Relaxed point defects in GaAl3Sb4 (P-43m)

Each is one defect in a periodic cell, named by the atoms that it adds and removes. Nearby atoms may have rearranged, and its site needn't be the most stable one. Unless it was free, the lattice is the bulk crystal's, which may come from another functional.

Cu in place of one Ga atom (Al36CuGa11Sb48, charge -2), relaxed in r2SCAN+rVV10:
96
Lattice="6.1459 12.2918 6.1459 6.1459 6.1459 -12.2918 -6.1459 12.2918 -6.1459" pbc="T T T"
Sb 1.527 16.904 -13.853
Al 3.065 15.37 -12.304
Ga -0.003 18.433 -12.316
Al 3.078 21.512 -12.297
Sb 4.617 10.737 -10.761
Sb 1.536 13.822 -10.761
Sb -1.531 16.903 -10.77
Sb 4.622 16.9 -10.767
Sb 1.534 19.966 -10.767
Sb 4.616 23.056 -10.762
Al 6.087 27.684 -9.255
Al 6.201 9.182 -9.249
Al 3.081 12.273 -9.225
Al -0.011 15.347 -9.216
Al 6.164 15.37 -9.207
Al 3.079 18.428 -9.223
Al 0.004 21.505 -9.217
Al 6.158 21.511 -9.224
Al 3.071 24.578 -9.21
Sb 4.606 7.677 -7.71
Sb 1.524 10.758 -7.677
Sb 7.671 10.763 -7.678
Sb -1.564 13.823 -7.688
Sb 4.614 13.823 -7.682
Sb 1.529 16.9 -7.685
Sb 7.708 16.904 -7.674
Sb 4.62 19.967 -7.688
Sb 1.528 23.047 -7.668
Sb 7.685 23.05 -7.674
Sb 4.615 26.116 -7.678
Al 3.077 9.202 -6.156
Ga -0.026 12.287 -6.15
Al 9.257 21.472 -6.197
Ga 6.147 24.576 -6.155
Ga 6.151 12.29 -6.137
Al -3.105 15.327 -6.091
Al 3.075 15.359 -6.143
Al 9.257 15.392 -6.085
Ga 0.007 18.435 -6.142
Ga 6.174 18.437 -6.147
Al 3.085 21.502 -6.142
Al 3.061 27.635 -6.138
Sb -4.689 13.76 -4.689
Sb 10.826 16.976 -4.683
Sb 1.531 7.677 -4.611
Sb -1.561 10.758 -4.621
Sb 4.608 10.754 -4.616
Sb 1.525 13.82 -4.615
Sb 7.678 13.823 -4.611
Sb -1.532 16.909 -4.623
Sb 4.627 16.901 -4.621
Sb 1.534 19.969 -4.616
Sb 7.712 19.964 -4.611
Sb 4.63 23.048 -4.619
Al 3.067 6.128 -3.067
Al -0.015 9.223 -3.082
Al -3.117 12.339 -3.117
Al 3.067 12.283 -3.068
Al -0.006 15.366 -3.069
Al 6.152 15.357 -3.061
Al -3.057 18.437 -3.057
Al 3.083 18.431 -3.078
Al 9.25 18.365 -3.101
Al 6.156 21.489 -3.086
Al 0.06 21.537 -3.038
Al 3.046 24.51 -3.046
Sb 1.532 4.592 -1.53
Sb -1.538 7.672 -1.537
Sb 4.609 7.678 -1.534
Sb 1.524 10.754 -1.526
Sb -1.544 13.815 -1.545
Sb 4.605 13.821 -1.529
Sb 1.531 16.91 -1.533
Sb 7.677 16.904 -1.52
Sb -1.532 19.998 -1.533
Sb 4.616 19.969 -1.533
Sb 1.464 23.122 -1.47
Al 3.037 21.539 -0.063
Ga 0.001 6.128 0
Al 3.083 9.225 0.016
Ga 0 12.308 0
Ga 6.145 12.291 0.024
Al 3.069 15.365 0.01
Ga 6.139 18.43 -0.001
Ga 0.001 18.456 0
Cu 0.002 24.576 0
Sb 1.536 7.672 1.535
Sb 1.543 13.81 1.541
Sb 4.619 16.905 1.535
Sb 1.531 19.997 1.528
Sb 4.619 10.759 1.558
Sb 7.683 13.818 1.562
Al 3.12 12.34 3.118
Al 6.098 15.327 3.107
Al 3.059 18.437 3.057
Sb 4.693 13.76 4.687

Cu in place of one Ga atom (Al36CuGa11Sb48), relaxed in r2SCAN+rVV10:
96
Lattice="6.1459 12.2918 6.1459 6.1459 6.1459 -12.2918 -6.1459 12.2918 -6.1459" pbc="T T T"
Sb 1.462 19.894 -16.965
Sb 1.537 16.906 -13.833
Ga -0.017 12.31 -12.277
Ga 6.148 12.298 -12.288
Al 3.069 15.371 -12.289
Ga 0.006 18.437 -12.301
Al 3.076 21.518 -12.297
Sb 4.628 10.743 -10.765
Sb -1.528 16.901 -10.754
Sb 4.619 16.912 -10.764
Sb 1.533 19.971 -10.761
Sb 4.607 23.067 -10.768
Sb 1.535 13.82 -10.748
Al 0.009 9.229 -9.232
Al 6.208 9.214 -9.245
Al 3.085 12.276 -9.22
Al -0.012 15.352 -9.201
Al 6.154 15.379 -9.213
Al 3.074 18.439 -9.218
Al 6.145 21.529 -9.228
Al 3.065 24.592 -9.221
Al 6.126 27.677 -9.232
Sb 4.634 7.682 -7.704
Sb 1.536 10.756 -7.673
Sb 7.675 10.772 -7.673
Sb -1.562 13.823 -7.654
Sb 4.614 13.827 -7.686
Sb 1.529 16.905 -7.679
Sb 7.693 16.926 -7.693
Sb 4.613 19.984 -7.684
Sb 1.518 23.062 -7.674
Sb 7.664 23.067 -7.673
Sb 4.594 26.122 -7.668
Sb 10.825 19.907 -7.607
Ga 0.019 6.164 -6.162
Al 3.089 9.211 -6.153
Ga 6.161 18.453 -6.153
Al 9.252 21.521 -6.203
Al 3.06 3.084 -6.135
Ga -0.011 12.289 -6.137
Ga 6.149 12.304 -6.145
Al -3.104 15.352 -6.082
Al 3.072 15.366 -6.144
Al 9.232 15.389 -6.141
Ga -0.002 18.443 -6.146
Al 3.071 21.527 -6.147
Sb 10.849 16.911 -4.713
Sb 1.544 7.675 -4.609
Sb -1.545 10.759 -4.609
Sb 4.615 10.763 -4.616
Sb 1.53 13.826 -4.614
Sb 7.674 13.837 -4.614
Sb -1.53 16.911 -4.616
Sb 4.621 16.918 -4.63
Sb 1.532 19.975 -4.626
Sb 7.708 19.988 -4.64
Sb 4.581 23.069 -4.584
Al 3.07 6.129 -3.06
Al -3.077 6.156 -3.079
Al 0 9.227 -3.075
Al 6.147 9.22 -3.074
Al -3.1 12.343 -3.099
Al 3.073 12.296 -3.071
Al -0.004 15.371 -3.067
Al 6.149 15.386 -3.076
Al 3.072 18.444 -3.081
Al 9.29 18.437 -3.146
Al 0.013 21.53 -3.069
Al 3.001 24.574 -3.004
Sb 7.712 16.923 -1.563
Sb 4.626 19.971 -1.551
Sb 1.526 4.594 -1.514
Sb -1.534 7.681 -1.534
Sb 4.606 7.679 -1.533
Sb 1.529 10.767 -1.528
Sb -1.537 13.822 -1.536
Sb 4.611 13.841 -1.537
Sb 1.525 16.922 -1.537
Sb -1.543 19.981 -1.547
Sb 1.429 23.047 -1.444
Cu 0.004 0.025 -0.008
Al 3.078 9.232 0.006
Ga 0.001 12.312 0.002
Ga 6.138 12.307 0.01
Al 3.066 15.384 -0.001
Ga -0.005 18.466 -0.004
Al 3.063 21.527 -0.026
Sb 1.534 7.687 1.533
Sb 4.602 10.777 1.542
Sb 1.533 13.833 1.53
Sb 4.624 16.918 1.519
Sb 1.535 19.98 1.533
Sb 7.652 13.834 1.562
Al 3.076 6.15 3.074
Al 3.103 12.366 3.098
Al 6.093 15.37 3.108

Cu in place of one Ga atom (Al36CuGa11Sb48, charge -1, atomic moments summing to 0.6 μB), relaxed in r2SCAN+rVV10:
96
Lattice="6.1459 12.2918 6.1459 6.1459 6.1459 -12.2918 -6.1459 12.2918 -6.1459" pbc="T T T"
Sb 1.462 19.899 -16.956
Al 3.04 18.479 -15.39
Al 3.079 24.58 -15.356
Sb 4.611 13.818 -13.823
Sb 1.529 16.904 -13.836
Sb 4.607 19.963 -13.827
Ga 6.144 12.273 -12.289
Al 3.066 15.364 -12.295
Ga -0.001 18.436 -12.302
Ga 6.144 18.447 -12.289
Al 3.078 21.513 -12.293
Ga 6.145 24.605 -12.289
Sb 4.618 10.734 -10.761
Sb 1.535 13.815 -10.755
Sb 7.677 13.818 -10.759
Sb -1.527 16.896 -10.76
Sb 4.617 16.9 -10.762
Sb 1.534 19.969 -10.76
Sb 4.614 23.06 -10.763
Al 6.205 9.201 -9.242
Al 3.078 12.265 -9.22
Al -0.011 15.342 -9.206
Al 6.157 15.366 -9.21
Al 3.075 18.43 -9.217
Al -0.001 21.502 -9.215
Al 6.151 21.515 -9.224
Al 3.069 24.582 -9.216
Al 6.115 27.681 -9.244
Sb 4.624 7.687 -7.698
Sb 1.527 10.751 -7.668
Sb 7.672 10.769 -7.668
Sb -1.567 13.824 -7.662
Sb 4.611 13.82 -7.685
Sb 1.527 16.896 -7.68
Sb 7.692 16.909 -7.678
Sb 4.614 19.975 -7.684
Sb 1.523 23.05 -7.672
Sb 7.668 23.059 -7.671
Sb 4.607 26.121 -7.679
Sb 10.815 19.899 -7.611
Al 9.25 21.494 -6.201
Al 3.078 9.202 -6.145
Ga -0.016 12.288 -6.142
Ga 6.148 12.296 -6.136
Al -3.111 15.337 -6.083
Al 3.072 15.356 -6.142
Al 9.247 15.388 -6.117
Ga 0.002 18.434 -6.141
Ga 6.159 18.44 -6.147
Al 3.075 21.511 -6.14
Ga 6.131 24.586 -6.141
Sb 10.838 16.944 -4.696
Sb 1.531 7.671 -4.603
Sb -1.555 10.76 -4.615
Sb 4.61 10.756 -4.612
Sb 1.526 13.823 -4.609
Sb 7.679 13.832 -4.612
Sb -1.533 16.907 -4.617
Sb 4.619 16.904 -4.621
Sb 1.531 19.97 -4.615
Sb 7.701 19.979 -4.629
Sb 4.595 23.059 -4.591
Al 3.067 6.119 -3.063
Al -0.013 9.222 -3.076
Al 3.069 12.287 -3.066
Al -0.006 15.367 -3.063
Al 6.151 15.369 -3.066
Al 3.075 18.434 -3.075
Al 9.271 18.421 -3.123
Al 0.033 21.527 -3.052
Al 6.15 21.503 -3.08
Al 3.016 24.553 -3.019
Sb 1.526 4.586 -1.524
Sb 4.603 7.672 -1.531
Sb 1.526 10.755 -1.528
Sb 4.607 13.832 -1.53
Sb 1.527 16.915 -1.529
Sb 7.702 16.914 -1.546
Sb -1.54 19.982 -1.54
Sb 4.613 19.971 -1.537
Sb 1.441 23.077 -1.45
Cu 0.005 0.021 -0.004
Al 3.079 9.222 0.013
Ga 6.141 12.294 0.014
Al 3.065 15.37 0.009
Al 9.208 15.356 0.008
Ga 6.151 18.44 -0.011
Al 3.047 21.531 -0.036
Sb 4.613 10.762 1.548
Sb 1.535 13.814 1.536
Sb 4.622 16.91 1.527
Sb 1.537 19.983 1.537
Sb 7.659 13.827 1.561
Al 3.103 12.335 3.104
Al 6.089 15.342 3.11
Al 3.066 18.437 3.068

Ni in place of one Al atom (Al17Ga6NiSb24, charge -1, atomic moments summing to 1.5 μB), loosely relaxed in r2SCAN+rVV10:
48
Lattice="-6.1459 -6.1459 6.1459 -6.1459 6.1459 6.1459 -6.1459 0 -12.2918" pbc="T T T"
Sb -7.676 -1.492 -10.744
Al -9.205 0.05 -9.179
Sb -10.754 -1.52 -7.674
Sb -7.675 1.664 -7.699
Al -9.189 -3.087 -6.176
Ga -6.179 0.061 -6.187
Ga -12.261 -6.091 -6.112
Ga -12.324 -0.07 -6.082
Al -9.248 3.062 -6.112
Sb -10.76 -4.497 -4.595
Sb -7.677 -1.51 -4.639
Sb -10.78 1.516 -4.599
Sb -13.718 -1.662 -4.476
Ni -12.289 -3.225 -3.082
Al -15.327 -0.047 -3.088
Al -9.264 -0.049 -3.059
Al -3.073 0.012 -3.071
Al -12.293 3.082 -3.073
Al -6.153 3.074 -3.072
Sb -10.872 -1.667 -1.666
Sb -7.677 -4.607 -1.532
Sb -16.909 -1.515 -1.509
Sb -4.616 -1.537 -1.538
Sb -13.805 1.517 -1.549
Sb -7.705 1.52 -1.544
Sb -10.763 4.652 -1.545
Ga -12.262 -0.07 -0.067
Al -9.258 -3.049 -0.044
Ga -6.158 0.003 -0.004
Al -9.232 3.088 -0.012
Sb -10.758 -4.604 1.525
Sb -13.828 -1.519 1.532
Sb -7.697 -1.534 1.519
Sb -10.769 1.513 1.5
Sb -4.621 1.534 1.531
Sb -7.677 4.61 1.54
Al -15.378 0.045 3.036
Al -12.299 3.073 3.046
Al -6.142 -3.068 3.071
Al -9.222 0.014 3.074
Al -6.144 3.07 3.1
Sb -7.681 -4.599 4.624
Sb -10.745 -1.538 4.627
Sb -7.673 1.513 4.648
Ga -12.288 0.003 6.142
Al -9.185 -3.049 6.195
Al -9.211 3.087 6.163
Sb -10.742 1.518 7.69

Ni in place of one Al atom (Al17Ga6NiSb24, charge +1, atomic moments summing to 1.3 μB), relaxed in r2SCAN+rVV10:
48
Lattice="-6.1459 -6.1459 6.1459 -6.1459 6.1459 6.1459 -6.1459 0 -12.2918" pbc="T T T"
Sb -7.677 -1.501 -10.744
Al -9.188 0.085 -9.238
Sb -10.718 -1.505 -7.694
Sb -7.632 1.703 -7.723
Sb -10.788 4.641 -7.628
Al -9.185 -3.065 -6.18
Ga -6.109 0.079 -6.187
Ga -12.283 -0.072 -6.12
Al -9.254 3.093 -6.107
Sb -7.653 -1.506 -4.667
Sb -10.819 -4.445 -4.551
Sb -10.781 1.495 -4.603
Sb -13.772 -1.691 -4.55
Ni -12.297 -3.07 -3.071
Al -15.345 -0.065 -3.054
Al -9.243 -0.068 -3.099
Al -3.072 -0.013 -3.071
Al -12.293 3.081 -3.072
Al -6.188 3.066 -3.067
Sb -10.823 -1.697 -1.586
Sb -4.608 -1.55 -1.533
Sb -13.81 1.498 -1.548
Sb -7.719 1.489 -1.545
Sb -10.76 4.643 -1.548
Al -9.187 -3.096 0.019
Ga -12.308 -0.072 -0.035
Ga -6.152 -0.011 -0.013
Al -9.224 3.072 -0.019
Sb -7.667 -1.532 1.535
Sb -10.753 1.489 1.487
Sb -4.65 1.548 1.528
Sb -7.682 4.595 1.535
Sb -10.754 -4.592 1.554
Sb -13.867 -1.5 1.557
Al -12.274 3.069 3.029
Al -6.108 -3.075 3.061
Al -9.223 -0.013 3.072
Al -15.393 0.084 3.091
Al -6.166 3.07 3.117
Sb -7.682 -4.586 4.597
Sb -10.778 -1.537 4.606
Sb -13.787 1.548 4.619
Sb -7.688 1.49 4.655
Al -9.251 -3.09 6.128
Ga -6.18 -6.069 6.178
Ga -12.287 -0.014 6.156
Al -9.215 3.071 6.166
Sb -10.725 1.491 7.689

Ni in place of one Al atom (Al17Ga6NiSb24, charge -2, atomic moments summing to 0.8 μB), relaxed in r2SCAN+rVV10:
48
Lattice="-6.1459 -6.1459 6.1459 -6.1459 6.1459 6.1459 -6.1459 0 -12.2918" pbc="T T T"
Sb -7.663 -1.493 -10.747
Al -9.175 0.063 -9.167
Sb -7.601 1.691 -7.761
Sb -10.719 -1.523 -7.666
Sb -10.753 4.614 -7.656
Ga -6.218 0.064 -6.194
Ga -12.225 -6.083 -6.104
Al -9.213 -3.139 -6.142
Al -9.225 3.01 -6.144
Sb -7.685 -1.529 -4.635
Sb -10.782 1.489 -4.601
Sb -4.619 1.532 -4.622
Sb -10.831 -4.468 -4.529
Sb -13.759 -1.691 -4.528
Ni -12.293 -3.083 -3.085
Al -6.157 -3.071 -3.085
Al -15.32 -0.071 -3.113
Al -3.075 0.014 -3.071
Al -12.293 3.062 -3.071
Al -6.175 3.076 -3.096
Al -9.275 -0.08 -3.035
Sb -10.835 -1.705 -1.615
Sb -7.694 -4.602 -1.527
Sb -4.618 -1.531 -1.527
Sb -13.805 1.489 -1.545
Sb -7.706 1.519 -1.548
Sb -10.775 4.652 -1.542
Ga -12.239 -0.093 -0.061
Al -9.23 -3.031 0.005
Ga -6.155 0.018 0.008
Al -9.237 3.09 -0.02
Sb -13.858 -1.523 1.521
Sb -10.774 1.526 1.507
Sb -4.601 1.543 1.527
Sb -7.679 4.613 1.531
Sb -7.666 -1.523 1.556
Al -15.405 0.056 3.022
Al -6.119 -3.064 3.094
Al -9.222 0.031 3.075
Al -6.137 3.075 3.088
Sb -7.675 -4.608 4.622
Sb -10.776 -1.528 4.591
Sb -7.667 1.529 4.641
Al -9.21 -3.028 6.145
Ga -12.293 0.013 6.134
Ga -6.199 -0.093 6.201
Al -9.205 3.092 6.169
Sb -10.742 1.52 7.689

Ni in place of one Al atom (Al17Ga6NiSb24, atomic moments summing to 1.9 μB), relaxed in r2SCAN+rVV10:
48
Lattice="-6.1459 -6.1459 6.1459 -6.1459 6.1459 6.1459 -6.1459 0 -12.2918" pbc="T T T"
Al -9.195 0.025 -9.213
Sb -7.606 1.612 -7.753
Sb -10.753 -1.522 -7.68
Ga -6.146 0.023 -6.179
Al -9.197 3.067 -6.159
Ga -12.293 -6.115 -6.116
Al -9.245 -3.077 -6.126
Ga -12.293 -0.028 -6.12
Sb -7.681 -1.517 -4.633
Sb -10.756 1.53 -4.621
Sb -4.618 1.538 -4.619
Sb -10.844 -4.524 -4.527
Sb -13.745 -1.61 -4.531
Ni -12.3 -3.068 -3.066
Al -15.344 -0.023 -3.068
Al -9.242 -0.022 -3.077
Al -3.074 0.006 -3.073
Al -12.295 3.072 -3.071
Al -6.154 3.072 -3.069
Sb -10.84 -1.612 -1.614
Sb -16.905 -1.518 -1.509
Sb -4.614 -1.538 -1.54
Sb -13.837 1.534 -1.522
Sb -7.693 1.517 -1.536
Sb -10.754 4.614 -1.534
Al -9.24 -3.072 -0.027
Ga -12.297 -0.029 -0.033
Ga -6.149 -0.006 -0.005
Al -9.215 3.07 0.003
Sb -13.834 -1.518 1.537
Sb -7.688 -1.538 1.519
Sb -1.536 -1.529 1.534
Sb -10.762 1.513 1.514
Sb -4.619 1.53 1.535
Sb -7.675 4.611 1.541
Al -6.137 -3.076 3.065
Al -15.392 0.029 3.068
Al -9.22 -0.005 3.071
Al -12.297 3.071 3.051
Al -6.143 3.072 3.095
Sb -7.677 -4.604 4.617
Sb -10.748 -1.539 4.623
Sb -13.821 1.534 4.61
Sb -7.678 1.513 4.628
Ga -12.293 -0.007 6.142
Al -9.221 3.069 6.146
Al -9.2 -3.07 6.174
Sb -10.747 1.512 7.677

Ni in place of one Al atom (Al17Ga6NiSb24, charge +2, atomic moments summing to 0.7 μB), relaxed in r2SCAN+rVV10:
48
Lattice="-6.1459 -6.1459 6.1459 -6.1459 6.1459 6.1459 -6.1459 0 -12.2918" pbc="T T T"
Sb -7.664 1.697 -7.742
Sb -10.789 4.646 -7.626
Al -9.192 -3.06 -6.189
Ga -6.105 0.066 -6.199
Ga -12.268 -0.075 -6.111
Al -9.259 3.099 -6.109
Sb -7.667 -1.502 -4.676
Sb -10.784 1.51 -4.61
Sb -10.804 -4.454 -4.547
Sb -13.753 -1.674 -4.49
Ni -12.302 -3.136 -3.077
Al -9.235 -0.043 -3.119
Al -3.08 -0.015 -3.078
Al -12.3 3.082 -3.077
Al -6.175 3.06 -3.056
Al -15.366 -0.039 -3.038
Sb -10.857 -1.68 -1.653
Sb -10.761 4.639 -1.556
Sb -4.62 -1.55 -1.546
Sb -13.812 1.511 -1.544
Sb -7.723 1.497 -1.545
Al -9.211 -3.121 -0.02
Ga -12.324 -0.073 -0.043
Ga -6.16 -0.017 -0.021
Al -9.226 3.069 -0.009
Sb -10.765 -4.591 1.539
Sb -7.699 -1.534 1.504
Sb -1.546 -1.509 1.546
Sb -10.759 1.482 1.483
Sb -4.667 1.537 1.534
Sb -7.682 4.597 1.54
Sb -13.851 -1.516 1.551
Al -6.136 -3.08 3.042
Al -3.07 0.057 3.047
Al -12.285 3.069 3.011
Al -9.229 -0.022 3.069
Al -15.377 0.056 3.089
Al -6.169 3.068 3.126
Sb -7.687 -4.586 4.602
Sb -10.759 -1.543 4.628
Sb -4.6 -1.523 4.595
Sb -13.785 1.539 4.604
Sb -7.69 1.478 4.659
Al -9.228 3.064 6.148
Ga -6.203 -6.087 6.178
Al -9.242 -3.116 6.16
Ga -12.291 -0.021 6.154
Sb -10.738 1.498 7.681
